Relaxed structures: Fm-3m Au(100) on P4/nmm BiOBr(001)

9 cells of Au(100) on 5 of BiOBr(001), with [01-1] along [120]; the film is strained by +0.6% and +0.6% in the plane and −1.1% along its normal. The learned potential PET-MAD placed the film on the substrate, for up to three pairs of terminations. DFT then relaxed up to 6 Å on each side of the interface, with the rest of the substrate held and the rest of the film rigid, and the same atoms of each slab alone.

The interface (Au54Bi30Br30O30), relaxed in r2SCAN+rVV10:
144
Lattice="3.9257 7.8514 0 -7.8514 3.9257 0 0 0 48" pbc="T T F"
Br -5.892 3.93 6.599
Br -1.967 3.93 6.599
Br 1.959 3.93 6.599
Br -1.967 7.856 6.599
Br 1.959 7.856 6.599
Bi -0.006 1.962 8.192
Bi -3.932 5.888 8.192
Bi -0.006 5.888 8.192
Bi -3.932 9.814 8.192
Bi -0.006 9.814 8.192
O -0.003 0.003 9.434
O -1.966 1.964 9.433
O -3.929 3.929 9.434
O -0.003 3.929 9.434
O -5.891 5.89 9.433
O -1.966 5.89 9.433
O 1.96 5.89 9.433
O -3.928 7.854 9.434
O -0.003 7.854 9.434
O -1.966 9.815 9.433
Bi -5.891 3.929 10.679
Bi -1.965 3.929 10.679
Bi 1.96 3.929 10.679
Bi -1.966 7.854 10.679
Bi 1.96 7.854 10.679
Br -3.926 1.963 12.22
Br 0 1.963 12.22
Br -3.926 5.889 12.22
Br 0 5.889 12.22
Br -3.926 9.814 12.22
Br -5.889 3.926 14.773
Br -1.963 3.926 14.773
Br 1.963 3.926 14.773
Br -1.963 7.851 14.773
Br 1.963 7.851 14.773
Bi -3.926 1.963 16.321
Bi 0 1.963 16.321
Bi -3.926 5.889 16.321
Bi 0 5.889 16.321
Bi -3.926 9.814 16.321
O 0 0 17.57
O -1.963 1.963 17.57
O -3.926 3.926 17.57
O 0 3.926 17.57
O -5.889 5.889 17.57
O -1.963 5.889 17.57
O 1.963 5.889 17.57
O -3.926 7.851 17.57
O 0 7.851 17.57
O -1.963 9.814 17.57
Bi -5.889 3.926 18.818
Bi -1.963 3.926 18.818
Bi 1.963 3.926 18.818
Bi -1.963 7.851 18.818
Bi 1.963 7.851 18.818
Br -3.926 1.963 20.366
Br 0 1.963 20.366
Br -3.926 5.889 20.366
Br 0 5.889 20.366
Br -3.926 9.814 20.366
Br -5.889 3.926 22.919
Br -1.963 3.926 22.919
Br 1.963 3.926 22.919
Br -1.963 7.851 22.919
Br 1.963 7.851 22.919
Bi -3.926 9.815 24.448
Bi -3.924 1.963 24.451
Bi 0 1.965 24.451
Bi -3.926 5.887 24.451
Bi -0.002 5.888 24.452
O 0.001 0.001 25.692
O -1.961 1.963 25.694
O -3.926 3.924 25.694
O -0.001 3.928 25.694
O -5.888 5.889 25.694
O -1.966 5.889 25.694
O 1.962 5.891 25.692
O -3.928 7.851 25.692
O -0.001 7.851 25.694
O -1.962 9.812 25.692
Bi -5.894 3.925 26.931
Bi -1.964 3.927 26.93
Bi 1.962 7.847 26.931
Bi -5.884 7.852 26.931
Bi -1.964 7.856 26.931
Br 0.01 1.969 28.489
Br -3.936 5.883 28.49
Br -0.006 5.898 28.489
Br -3.926 9.816 28.488
Br 0.005 9.804 28.49
Au 0.651 2.602 31.376
Au -1.976 3.883 31.375
Au -4.603 5.158 31.375
Au 1.968 5.176 31.383
Au -0.698 6.507 31.376
Au -3.272 7.826 31.383
Au 3.244 7.791 31.383
Au 0.671 9.105 31.375
Au -1.992 10.437 31.383
Au -1.314 1.921 33.337
Au -3.937 3.219 33.337
Au -6.563 4.545 33.334
Au -0.015 4.543 33.336
Au -2.639 5.843 33.336
Au -5.241 7.142 33.334
Au 1.285 7.145 33.334
Au -1.311 8.468 33.334
Au -3.939 9.77 33.354
Au 0.64 2.575 35.343
Au -1.976 3.881 35.344
Au -4.593 5.187 35.343
Au 1.948 5.189 35.344
Au -0.67 6.498 35.343
Au -3.284 7.806 35.343
Au 3.257 7.808 35.343
Au 0.643 9.116 35.343
Au -1.975 10.425 35.343
Au -1.323 1.918 37.347
Au -3.94 3.226 37.347
Au -6.557 4.535 37.347
Au -0.014 4.535 37.347
Au -2.631 5.843 37.347
Au -5.248 7.152 37.347
Au 1.295 7.152 37.347
Au -1.322 8.461 37.347
Au -3.94 9.769 37.347
Au 0.635 2.564 39.389
Au -1.982 3.873 39.389
Au -4.599 5.181 39.389
Au 1.944 5.181 39.389
Au -0.673 6.49 39.389
Au -3.29 7.798 39.389
Au 3.252 7.798 39.389
Au 0.635 9.107 39.389
Au -1.982 10.416 39.389
Au -1.326 1.91 41.4
Au -3.943 3.219 41.4
Au -6.56 4.527 41.4
Au -0.018 4.527 41.4
Au -2.635 5.836 41.4
Au -5.252 7.144 41.4
Au 1.291 7.144 41.4
Au -1.326 8.453 41.4
Au -3.943 9.762 41.4

The strained slab of Fm-3m Au(100) alone (Au54), relaxed in r2SCAN+rVV10:
54
Lattice="3.9257 7.8514 0 -7.8514 3.9257 0 0 0 24" pbc="T T F"
Au 0.639 2.57 7.036
Au -1.978 3.878 7.036
Au -4.595 5.187 7.035
Au 1.948 5.187 7.035
Au -0.669 6.495 7.036
Au -3.286 7.804 7.035
Au 3.257 7.803 7.035
Au 0.639 9.112 7.036
Au -1.977 10.42 7.035
Au -1.324 1.916 8.996
Au -3.941 3.224 8.997
Au -6.559 4.533 8.996
Au -0.016 4.533 8.996
Au -2.633 5.842 8.996
Au 1.293 7.15 8.997
Au -5.25 7.15 8.996
Au -1.324 8.458 8.997
Au -3.941 9.767 8.997
Au 0.637 2.571 11.005
Au -1.98 3.88 11.005
Au -4.597 5.189 11.005
Au 1.946 5.189 11.005
Au -0.671 6.497 11.005
Au -3.288 7.806 11.005
Au 3.255 7.806 11.005
Au 0.638 9.114 11.005
Au -1.98 10.423 11.005
Au -1.327 1.918 13.016
Au -3.944 3.227 13.016
Au -6.561 4.535 13.016
Au -0.018 4.535 13.016
Au -2.635 5.844 13.016
Au -5.252 7.152 13.016
Au 1.29 7.152 13.016
Au -1.327 8.461 13.016
Au -3.944 9.769 13.016
Au 0.631 2.564 15.057
Au -1.986 3.873 15.057
Au -4.603 5.181 15.057
Au 1.94 5.182 15.057
Au -0.677 6.49 15.057
Au -3.295 7.799 15.057
Au 3.248 7.799 15.057
Au 0.631 9.107 15.057
Au -1.986 10.416 15.057
Au -1.33 1.91 17.069
Au -3.947 3.219 17.069
Au -6.565 4.527 17.069
Au -0.022 4.527 17.069
Au -2.639 5.836 17.069
Au -5.256 7.145 17.069
Au 1.287 7.145 17.069
Au -1.33 8.453 17.069
Au -3.947 9.762 17.069
